Relaxed structures from a DFT study of these cases:
- the reaction Ni(CO)* + 2 Cl* → Ni vacancy + NiCl2(CO)(g) at a top Ni atom (originally bonded to 5 Cl) on NiCl2(10-14)
- the reaction Ni* + CO(g) → Ni(CO)* at a top Ni atom (originally bonded to 5 Cl) on NiCl2(10-14)
- a top Ni atom (originally bonded to 5 Cl) carrying 1 CO on NiCl2(10-14)
- the etch reaction NiCl2(s) + CO(g) → NiCl2(CO)(g) of bulk NiCl2 (R-3m)
- the reaction Ni* + 2 Cl* + CO(g) → Ni vacancy + NiCl2(CO)(g) at a top Ni atom (originally bonded to 5 Cl) on NiCl2(10-14)
- the reaction Ni* + 2 Cl* → Ni vacancy + NiCl2(g) at a top Ni atom (originally bonded to 5 Cl) on NiCl2(10-14)

They can include metastable forms and reference structures, such as a clean host or a free molecule. Learned potentials proposed many of the starting structures, and made any amorphous part.

A slab (48 Cl and 24 Ni atoms, net moment 48 μB), relaxed in r2SCAN+rVV10 with the first 18 atoms held:
72
Lattice="12.4831 0 0 -4.6805 11.5724 0 0 0 27.5" pbc="T T F"
Cl 9.55 1.821 6
Cl 6.689 3.749 6
Cl 3.828 5.678 6
Cl 0.968 7.607 6
Cl -1.893 9.536 6
Cl 7.73 11.464 6
Cl 4.924 1.132 6.312
Cl 2.064 3.06 6.312
Cl -0.797 4.989 6.312
Cl 8.825 6.918 6.312
Cl 5.965 8.847 6.312
Cl 3.104 10.775 6.312
Ni 7.295 1.563 6.384
Ni 4.435 3.492 6.384
Ni 1.574 5.42 6.384
Ni -1.287 7.349 6.384
Ni 8.336 9.278 6.384
Ni 5.475 11.207 6.384
Ni 4.863 1.042 8.72
Cl 7.22 1.455 8.701
Ni 2.005 2.972 8.722
Cl 4.362 3.383 8.702
Ni -0.857 4.9 8.722
Cl 1.499 5.312 8.703
Ni 8.767 6.829 8.721
Cl -1.36 7.241 8.701
Ni 5.906 8.759 8.72
Cl 8.264 9.17 8.702
Ni 3.045 10.687 8.722
Cl 5.401 11.1 8.702
Cl 2.514 0.644 8.757
Cl -0.344 2.571 8.758
Cl 9.279 4.501 8.754
Cl 6.418 6.43 8.757
Cl 3.556 8.36 8.755
Cl 0.697 10.286 8.754
Ni 2.471 0.577 11.147
Cl 4.821 0.976 11.112
Ni -0.391 2.505 11.148
Cl 1.958 2.903 11.114
Ni 9.234 4.435 11.147
Cl -0.904 4.836 11.114
Ni 6.374 6.363 11.146
Cl 8.723 6.762 11.112
Ni 3.511 8.291 11.146
Cl 5.86 8.692 11.11
Ni 0.65 10.219 11.147
Cl 2.996 10.619 11.114
Cl 0.113 0.163 11.165
Cl 9.735 2.095 11.167
Cl 6.879 4.02 11.166
Cl 4.016 5.95 11.164
Cl 1.153 7.879 11.165
Cl -1.702 9.808 11.165
Ni 0.038 0.052 13.48
Ni 9.662 1.984 13.485
Ni 6.802 3.914 13.484
Ni 3.94 5.841 13.481
Ni 1.082 7.769 13.483
Ni -1.78 9.699 13.484
Cl 2.413 0.484 13.555
Cl -0.451 2.415 13.556
Cl 9.172 4.343 13.561
Cl 6.314 6.273 13.554
Cl 3.451 8.201 13.555
Cl 0.591 10.129 13.558
Cl 7.408 1.727 13.866
Cl 4.549 3.654 13.863
Cl 1.685 5.582 13.864
Cl -1.174 7.513 13.863
Cl 8.449 9.438 13.863
Cl 5.585 11.37 13.864

A slab (1 C, 48 Cl, 24 Ni and 1 O atoms, net moment 46 μB), relaxed in r2SCAN+rVV10 with the first 18 atoms held:
74
Lattice="12.4831 0 0 -4.6805 11.5724 0 0 0 27.5" pbc="T T F"
Cl 9.55 1.821 6
Cl 6.689 3.749 6
Cl 3.828 5.678 6
Cl 0.968 7.607 6
Cl -1.893 9.536 6
Cl 7.73 11.464 6
Cl 4.924 1.132 6.312
Cl 2.064 3.06 6.312
Cl -0.797 4.989 6.312
Cl 8.825 6.918 6.312
Cl 5.965 8.847 6.312
Cl 3.104 10.775 6.312
Ni 7.295 1.563 6.384
Ni 4.435 3.492 6.384
Ni 1.574 5.42 6.384
Ni -1.287 7.349 6.384
Ni 8.336 9.278 6.384
Ni 5.475 11.207 6.384
Cl 2.519 0.644 8.747
Ni 4.869 1.047 8.715
Cl 7.228 1.46 8.703
Ni 1.999 2.97 8.718
Cl 4.36 3.386 8.701
Ni -0.86 4.897 8.73
Cl 1.496 5.309 8.702
Cl 6.413 6.432 8.747
Ni 8.766 6.823 8.719
Cl -1.359 7.237 8.701
Cl 3.555 8.362 8.748
Ni 5.906 8.762 8.716
Cl 8.265 9.167 8.699
Cl 0.7 10.29 8.747
Ni 3.048 10.692 8.717
Cl 5.404 11.104 8.703
Cl -0.359 2.57 8.774
Cl 9.28 4.491 8.776
Cl 0.131 0.16 11.146
Ni 2.48 0.574 11.134
Cl 4.824 0.977 11.105
Cl 1.962 2.902 11.105
Cl -0.903 4.835 11.129
Ni 6.367 6.372 11.133
Cl 8.719 6.773 11.103
Ni 3.51 8.298 11.136
Cl 5.857 8.697 11.104
Ni 0.657 10.222 11.136
Cl 3.001 10.624 11.106
Ni -0.389 2.503 11.168
Cl 6.869 4.038 11.151
Ni 9.231 4.437 11.176
Cl 4.006 5.957 11.156
Cl 1.155 7.881 11.158
Cl -1.694 9.803 11.154
Cl 9.74 2.099 11.318
Ni 0.068 0.028 13.456
Cl 2.433 0.472 13.546
Ni 6.779 3.945 13.461
Ni 3.93 5.853 13.47
Cl 6.291 6.296 13.546
Ni 1.088 7.777 13.478
Cl 3.447 8.212 13.55
Ni -1.761 9.692 13.47
Cl 0.604 10.132 13.55
Cl -0.369 2.394 13.569
Cl 9.127 4.439 13.57
Ni 9.693 2.017 13.702
Cl 7.347 1.744 13.782
Cl 8.474 9.417 13.849
Cl 5.629 11.283 13.772
Cl 4.533 3.667 13.857
Cl 1.679 5.59 13.866
Cl -1.159 7.509 13.862
C 9.714 2.07 15.568
O 9.681 2.057 16.695

A slab (1 C, 48 Cl, 24 Ni and 1 O atoms, net moment 48 μB), relaxed in r2SCAN+rVV10 with the first 18 atoms held:
74
Lattice="12.4831 0 0 -4.6805 11.5724 0 0 0 27.5" pbc="T T F"
Cl 9.55 1.821 6
Cl 6.689 3.749 6
Cl 3.828 5.678 6
Cl 0.968 7.607 6
Cl -1.893 9.536 6
Cl 7.73 11.464 6
Cl 4.924 1.132 6.312
Cl 2.064 3.06 6.312
Cl -0.797 4.989 6.312
Cl 8.825 6.918 6.312
Cl 5.965 8.847 6.312
Cl 3.104 10.775 6.312
Ni 7.295 1.563 6.384
Ni 4.435 3.492 6.384
Ni 1.574 5.42 6.384
Ni -1.287 7.349 6.384
Ni 8.336 9.278 6.384
Ni 5.475 11.207 6.384
Ni 4.867 1.045 8.718
Cl 7.225 1.457 8.702
Ni 1.999 2.969 8.721
Cl 4.36 3.382 8.7
Ni -0.858 4.897 8.731
Cl 1.498 5.31 8.702
Cl 6.418 6.431 8.749
Ni 8.766 6.823 8.722
Cl -1.362 7.237 8.702
Ni 5.906 8.761 8.717
Cl 8.266 9.167 8.7
Ni 3.047 10.69 8.721
Cl 5.401 11.104 8.702
Cl 2.518 0.643 8.752
Cl -0.356 2.572 8.773
Cl 9.28 4.493 8.772
Cl 3.555 8.361 8.752
Cl 0.699 10.289 8.751
Ni 2.476 0.576 11.138
Cl 4.825 0.975 11.109
Cl 1.965 2.903 11.109
Cl -0.901 4.838 11.131
Ni 6.369 6.369 11.139
Cl 8.718 6.766 11.111
Ni 3.511 8.296 11.139
Cl 5.861 8.694 11.107
Ni 0.655 10.222 11.141
Cl 3.001 10.623 11.113
Cl 0.122 0.165 11.157
Ni -0.393 2.507 11.168
Cl 6.871 4.034 11.158
Ni 9.234 4.432 11.169
Cl 4.011 5.956 11.16
Cl 1.152 7.883 11.162
Cl -1.7 9.805 11.16
Cl 9.742 2.105 11.29
Ni 0.061 0.039 13.463
Cl 2.428 0.475 13.549
Ni 6.777 3.933 13.468
Ni 3.929 5.85 13.473
Ni 1.082 7.774 13.479
Ni -1.771 9.692 13.475
Cl -0.374 2.412 13.572
Cl 9.138 4.412 13.576
Cl 6.295 6.287 13.555
Cl 3.447 8.209 13.552
Cl 0.596 10.13 13.555
Ni 9.697 2.039 13.721
Cl 7.349 1.739 13.808
Cl 5.614 11.324 13.805
Cl 4.529 3.665 13.859
Cl 1.678 5.588 13.868
Cl -1.167 7.509 13.868
Cl 8.461 9.425 13.859
C 9.732 2.09 15.656
O 9.702 2.039 16.78

A slab (1 C, 48 Cl, 24 Ni and 1 O atoms, net moment 48 μB), relaxed in r2SCAN+rVV10 with the first 18 atoms held:
74
Lattice="12.4831 0 0 -4.6805 11.5724 0 0 0 27.5" pbc="T T F"
Cl 9.55 1.821 6
Cl 6.689 3.749 6
Cl 3.828 5.678 6
Cl 0.968 7.607 6
Cl -1.893 9.536 6
Cl 7.73 11.464 6
Cl 4.924 1.132 6.312
Cl 2.064 3.06 6.312
Cl -0.797 4.989 6.312
Cl 8.825 6.918 6.312
Cl 5.965 8.847 6.312
Cl 3.104 10.775 6.312
Ni 7.295 1.563 6.384
Ni 4.435 3.492 6.384
Ni 1.574 5.42 6.384
Ni -1.287 7.349 6.384
Ni 8.336 9.278 6.384
Ni 5.475 11.207 6.384
Ni 4.863 1.044 8.722
Cl 7.227 1.456 8.7
Ni 2.005 2.971 8.733
Cl 4.366 3.382 8.7
Ni -0.856 4.896 8.721
Cl 1.5 5.31 8.7
Ni 8.768 6.838 8.719
Cl -1.36 7.243 8.698
Cl 3.558 8.357 8.738
Ni 5.908 8.762 8.713
Cl 8.263 9.18 8.703
Cl 0.695 10.29 8.748
Ni 3.047 10.687 8.708
Cl 5.408 11.104 8.704
Cl 2.508 0.647 8.794
Cl -0.343 2.562 8.792
Cl 9.274 4.503 8.765
Cl 6.421 6.432 8.753
Cl 4.854 0.983 11.108
Cl 1.984 2.929 11.125
Cl -0.903 4.86 11.101
Cl 4.02 5.939 11.144
Ni 6.372 6.376 11.143
Cl 8.719 6.787 11.11
Cl 1.149 7.87 11.136
Ni 3.502 8.27 11.124
Cl 5.851 8.694 11.1
Ni 0.656 10.216 11.138
Cl 3.004 10.608 11.095
Ni 2.499 0.602 11.2
Cl 9.718 2.121 11.215
Ni -0.371 2.528 11.193
Cl 6.883 4.039 11.192
Ni 9.237 4.469 11.153
Cl -1.687 9.833 11.18
Cl 0.14 0.202 11.378
Ni 9.676 2.105 13.547
Cl -0.459 2.55 13.542
Ni 6.805 3.995 13.513
Ni 3.921 5.824 13.466
Ni 1.07 7.724 13.452
Cl 3.419 8.145 13.538
Ni -1.713 9.708 13.496
Cl 0.647 10.106 13.546
Cl 2.59 0.552 13.601
Cl 9.186 4.428 13.575
Cl 6.298 6.319 13.551
O 5.087 10.64 13.577
C 9.88 0.183 13.7
Ni 0.312 0.205 13.837
Cl 1.669 5.529 13.813
Cl -1.165 7.497 13.846
Cl 4.562 3.67 13.874
Cl 8.548 9.484 13.868
Cl 7.41 1.828 13.977
Cl 11.784 0.261 15.79

A slab (46 Cl and 23 Ni atoms, net moment 46 μB), relaxed in r2SCAN+rVV10 with the first 18 atoms held:
69
Lattice="12.4831 0 0 -4.6805 11.5724 0 0 0 27.5" pbc="T T F"
Cl 9.55 1.821 6
Cl 6.689 3.749 6
Cl 3.828 5.678 6
Cl 0.968 7.607 6
Cl -1.893 9.536 6
Cl 7.73 11.464 6
Cl 4.924 1.132 6.312
Cl 2.064 3.06 6.312
Cl -0.797 4.989 6.312
Cl 8.825 6.918 6.312
Cl 5.965 8.847 6.312
Cl 3.104 10.775 6.312
Ni 7.295 1.563 6.384
Ni 4.435 3.492 6.384
Ni 1.574 5.42 6.384
Ni -1.287 7.349 6.384
Ni 8.336 9.278 6.384
Ni 5.475 11.207 6.384
Cl 2.526 0.639 8.745
Ni 4.874 1.053 8.7
Cl 7.224 1.463 8.697
Ni 1.988 2.973 8.729
Cl 4.354 3.389 8.702
Cl 1.495 5.314 8.709
Cl 6.406 6.439 8.745
Ni 8.773 6.815 8.729
Cl -1.356 7.236 8.709
Cl 3.552 8.366 8.745
Ni 5.91 8.771 8.7
Cl 8.271 9.164 8.702
Cl 0.7 10.287 8.744
Ni 3.053 10.701 8.706
Cl 5.41 11.104 8.696
Cl -0.337 2.571 8.777
Cl 9.272 4.508 8.778
Ni -0.867 4.885 8.754
Ni 2.517 0.591 11.114
Cl 4.856 0.986 11.09
Cl 9.732 2.089 11.119
Cl 1.949 2.886 11.123
Ni 6.367 6.411 11.114
Cl 8.704 6.749 11.122
Ni 3.506 8.312 11.12
Cl 5.852 8.731 11.089
Ni 0.67 10.223 11.12
Cl 3.007 10.633 11.099
Cl 0.172 0.113 11.187
Ni -0.467 2.462 11.212
Cl 6.806 4.055 11.188
Ni 9.222 4.348 11.213
Cl -0.916 4.812 11.166
Cl 4.008 5.978 11.183
Cl 1.155 7.881 11.163
Cl -1.68 9.81 11.182
Ni 0.363 0.164 13.47
Ni 6.78 4.256 13.471
Ni 3.935 5.935 13.5
Ni 1.085 7.779 13.476
Ni -1.694 9.73 13.501
Cl 2.627 0.535 13.554
Cl -0.445 2.208 13.604
Cl 8.977 4.278 13.605
Cl 6.274 6.493 13.555
Cl 3.439 8.261 13.553
Cl 0.648 10.142 13.552
Cl 1.708 5.605 13.89
Cl -1.164 7.542 13.888
Cl 4.649 3.764 13.972
Cl 8.511 9.576 13.973

A slab (46 Cl and 23 Ni atoms, net moment 46 μB), relaxed in r2SCAN+rVV10 with the first 18 atoms held:
69
Lattice="12.4831 0 0 -4.6805 11.5724 0 0 0 27.5" pbc="T T F"
Cl 9.55 1.821 6
Cl 6.689 3.749 6
Cl 3.828 5.678 6
Cl 0.968 7.607 6
Cl -1.893 9.536 6
Cl 7.73 11.464 6
Cl 4.924 1.132 6.312
Cl 2.064 3.06 6.312
Cl -0.797 4.989 6.312
Cl 8.825 6.918 6.312
Cl 5.965 8.847 6.312
Cl 3.104 10.775 6.312
Ni 7.295 1.563 6.384
Ni 4.435 3.492 6.384
Ni 1.574 5.42 6.384
Ni -1.287 7.349 6.384
Ni 8.336 9.278 6.384
Ni 5.475 11.207 6.384
Cl 2.54 0.649 8.749
Ni 4.876 1.046 8.723
Cl 7.236 1.465 8.703
Ni 2.018 2.965 8.724
Cl 4.373 3.392 8.693
Ni -0.87 4.872 8.749
Cl 1.481 5.3 8.71
Cl 6.412 6.454 8.731
Ni 8.76 6.842 8.714
Cl -1.365 7.212 8.709
Cl 3.558 8.374 8.743
Ni 5.903 8.785 8.713
Cl 8.271 9.176 8.694
Cl 0.704 10.294 8.741
Ni 3.047 10.695 8.72
Cl 5.404 11.124 8.7
Cl -0.355 2.559 8.826
Cl 9.259 4.477 8.815
Cl 0.157 0.143 11.103
Cl 4.849 0.972 11.113
Cl 2.057 2.919 11.106
Cl 6.81 4.071 11.093
Ni 6.342 6.448 11.106
Cl 8.703 6.821 11.112
Cl 1.167 7.877 11.144
Ni 3.51 8.328 11.142
Cl 5.856 8.74 11.087
Cl -1.675 9.788 11.127
Ni 0.662 10.212 11.137
Cl 3.007 10.641 11.105
Ni 2.498 0.55 11.158
Ni -0.202 2.476 11.231
Ni 9.147 4.558 11.188
Cl -0.992 4.734 11.165
Cl 4.009 5.984 11.155
Cl -0.456 2.288 13.441
Cl 8.957 4.057 13.431
Ni 6.731 4.168 13.391
Ni 7.734 11.522 13.44
Cl 2.42 0.433 13.525
Ni 3.919 5.911 13.478
Cl 6.293 6.418 13.524
Ni 1.078 7.757 13.464
Cl 3.432 8.224 13.548
Ni -1.775 9.667 13.455
Cl 0.601 10.117 13.539
Cl 1.701 5.565 13.84
Cl -1.158 7.468 13.818
Cl 8.5 9.335 13.784
Cl 5.626 11.031 13.818
Cl 4.613 3.712 13.892

A slab (46 Cl and 23 Ni atoms, net moment 46 μB), relaxed in r2SCAN+rVV10 with the first 18 atoms held:
69
Lattice="12.4831 0 0 -4.6805 11.5724 0 0 0 27.5" pbc="T T F"
Cl 9.55 1.821 6
Cl 6.689 3.749 6
Cl 3.828 5.678 6
Cl 0.968 7.607 6
Cl -1.893 9.536 6
Cl 7.73 11.464 6
Cl 4.924 1.132 6.312
Cl 2.064 3.06 6.312
Cl -0.797 4.989 6.312
Cl 8.825 6.918 6.312
Cl 5.965 8.847 6.312
Cl 3.104 10.775 6.312
Ni 7.295 1.563 6.384
Ni 4.435 3.492 6.384
Ni 1.574 5.42 6.384
Ni -1.287 7.349 6.384
Ni 8.336 9.278 6.384
Ni 5.475 11.207 6.384
Cl 2.524 0.638 8.746
Ni 4.874 1.05 8.7
Cl 7.225 1.464 8.696
Ni 1.986 2.971 8.729
Cl 4.354 3.385 8.701
Cl 1.493 5.309 8.708
Cl 6.407 6.436 8.746
Ni 8.771 6.813 8.729
Cl -1.359 7.232 8.708
Cl 3.553 8.365 8.743
Ni 5.908 8.77 8.7
Cl 8.267 9.163 8.701
Cl 0.701 10.288 8.743
Ni 3.054 10.702 8.707
Cl 5.41 11.104 8.696
Cl -0.341 2.568 8.778
Cl 9.271 4.504 8.778
Ni -0.869 4.882 8.755
Ni 2.513 0.59 11.114
Cl 4.856 0.982 11.09
Cl 9.727 2.084 11.12
Cl 1.949 2.885 11.122
Ni 6.366 6.409 11.114
Cl 8.705 6.745 11.122
Ni 3.504 8.31 11.121
Cl 5.851 8.727 11.09
Ni 0.669 10.221 11.121
Cl 3.007 10.631 11.099
Cl 0.166 0.111 11.186
Ni -0.471 2.46 11.211
Cl 6.803 4.053 11.186
Ni 9.218 4.343 11.211
Cl -0.92 4.808 11.167
Cl 4.004 5.976 11.181
Cl 1.152 7.881 11.162
Cl -1.682 9.81 11.181
Ni 0.36 0.162 13.47
Ni 6.777 4.252 13.47
Ni 3.932 5.931 13.497
Ni 1.083 7.778 13.476
Ni -1.698 9.727 13.497
Cl 2.623 0.533 13.553
Cl -0.445 2.207 13.605
Cl 8.975 4.273 13.605
Cl 6.273 6.489 13.553
Cl 3.438 8.26 13.552
Cl 0.647 10.141 13.552
Cl 1.704 5.604 13.887
Cl -1.165 7.539 13.887
Cl 4.646 3.759 13.971
Cl 8.504 9.574 13.97

A slab (46 Cl and 23 Ni atoms, net moment 46 μB), relaxed in r2SCAN+rVV10 with the first 18 atoms held:
69
Lattice="12.4831 0 0 -4.6805 11.5724 0 0 0 27.5" pbc="T T F"
Cl 9.55 1.821 6
Cl 6.689 3.749 6
Cl 3.828 5.678 6
Cl 0.968 7.607 6
Cl -1.893 9.536 6
Cl 7.73 11.464 6
Cl 4.924 1.132 6.312
Cl 2.064 3.06 6.312
Cl -0.797 4.989 6.312
Cl 8.825 6.918 6.312
Cl 5.965 8.847 6.312
Cl 3.104 10.775 6.312
Ni 7.295 1.563 6.384
Ni 4.435 3.492 6.384
Ni 1.574 5.42 6.384
Ni -1.287 7.349 6.384
Ni 8.336 9.278 6.384
Ni 5.475 11.207 6.384
Cl 2.524 0.638 8.745
Ni 4.875 1.051 8.699
Cl 7.226 1.465 8.696
Ni 1.987 2.971 8.728
Cl 4.355 3.386 8.701
Cl 1.493 5.31 8.71
Cl 6.407 6.437 8.744
Ni 8.771 6.813 8.728
Cl -1.359 7.234 8.709
Cl 3.553 8.365 8.744
Ni 5.908 8.771 8.7
Cl 8.268 9.165 8.702
Cl 0.702 10.288 8.744
Ni 3.055 10.702 8.707
Cl 5.41 11.105 8.696
Cl -0.341 2.568 8.778
Cl 9.271 4.504 8.777
Ni -0.869 4.883 8.753
Ni 2.514 0.589 11.114
Cl 4.857 0.982 11.089
Cl 9.729 2.086 11.123
Cl 1.95 2.883 11.121
Ni 6.366 6.409 11.113
Cl 8.704 6.746 11.12
Ni 3.504 8.309 11.121
Cl 5.852 8.728 11.088
Ni 0.668 10.22 11.12
Cl 3.006 10.63 11.098
Cl 0.165 0.111 11.186
Ni -0.47 2.459 11.211
Cl 6.803 4.054 11.186
Ni 9.218 4.344 11.211
Cl -0.92 4.806 11.166
Cl 4.006 5.977 11.18
Cl 1.152 7.879 11.16
Cl -1.682 9.81 11.179
Ni 0.365 0.161 13.471
Ni 6.776 4.257 13.471
Ni 3.932 5.931 13.496
Ni 1.083 7.779 13.477
Ni -1.697 9.724 13.496
Cl 2.625 0.534 13.552
Cl -0.437 2.208 13.604
Cl 8.974 4.281 13.604
Cl 6.273 6.493 13.552
Cl 3.437 8.26 13.551
Cl 0.647 10.141 13.552
Cl 1.703 5.605 13.885
Cl -1.165 7.534 13.882
Cl 4.647 3.76 13.971
Cl 8.506 9.573 13.97

A slab (46 Cl and 23 Ni atoms, net moment 46 μB), relaxed in r2SCAN+rVV10 with the first 18 atoms held:
69
Lattice="12.4831 0 0 -4.6805 11.5724 0 0 0 27.5" pbc="T T F"
Cl 9.55 1.821 6
Cl 6.689 3.749 6
Cl 3.828 5.678 6
Cl 0.968 7.607 6
Cl -1.893 9.536 6
Cl 7.73 11.464 6
Cl 4.924 1.132 6.312
Cl 2.064 3.06 6.312
Cl -0.797 4.989 6.312
Cl 8.825 6.918 6.312
Cl 5.965 8.847 6.312
Cl 3.104 10.775 6.312
Ni 7.295 1.563 6.384
Ni 4.435 3.492 6.384
Ni 1.574 5.42 6.384
Ni -1.287 7.349 6.384
Ni 8.336 9.278 6.384
Ni 5.475 11.207 6.384
Ni 4.885 1.073 8.697
Cl 7.232 1.467 8.694
Ni 1.978 2.971 8.73
Cl 4.35 3.392 8.698
Cl 9.261 4.484 8.669
Ni -0.867 4.877 8.727
Cl 1.482 5.307 8.706
Ni 8.754 6.81 8.726
Cl -1.37 7.221 8.708
Cl 3.554 8.375 8.745
Ni 5.909 8.752 8.726
Cl 8.272 9.152 8.709
Ni 3.064 10.7 8.721
Cl 5.416 11.101 8.7
Cl 2.543 0.647 8.771
Cl -0.356 2.562 8.771
Cl 6.414 6.424 8.774
Cl 0.703 10.321 8.78
Ni 9.195 4.315 10.979
Ni 2.488 0.604 11.141
Cl 4.872 1.047 11.138
Cl 1.916 2.891 11.113
Cl 6.839 3.977 11.122
Cl -0.967 4.8 11.143
Cl 3.97 5.969 11.116
Cl 8.711 6.641 11.143
Ni 3.517 8.297 11.137
Cl 5.864 8.693 11.104
Cl 3.023 10.64 11.11
Cl 0.149 0.11 11.181
Cl 9.708 2.123 11.18
Ni -0.474 2.455 11.217
Ni 6.339 6.337 11.212
Cl 1.148 7.899 11.163
Cl -1.661 9.845 11.186
Ni 0.697 10.222 11.163
Ni 6.107 2.616 12.812
Ni 3.944 5.84 13.437
Ni 0.328 0.135 13.476
Cl 6.201 6.31 13.528
Ni 1.105 7.78 13.486
Cl 3.443 8.233 13.534
Ni -1.7 9.722 13.508
Cl 2.592 0.521 13.561
Cl -0.448 2.2 13.598
Cl 4.274 3.561 13.649
Cl 0.649 10.157 13.562
Cl 1.682 5.605 13.861
Cl -1.155 7.545 13.887
Cl 8.495 9.55 13.942
Cl 7.558 1.814 14.095
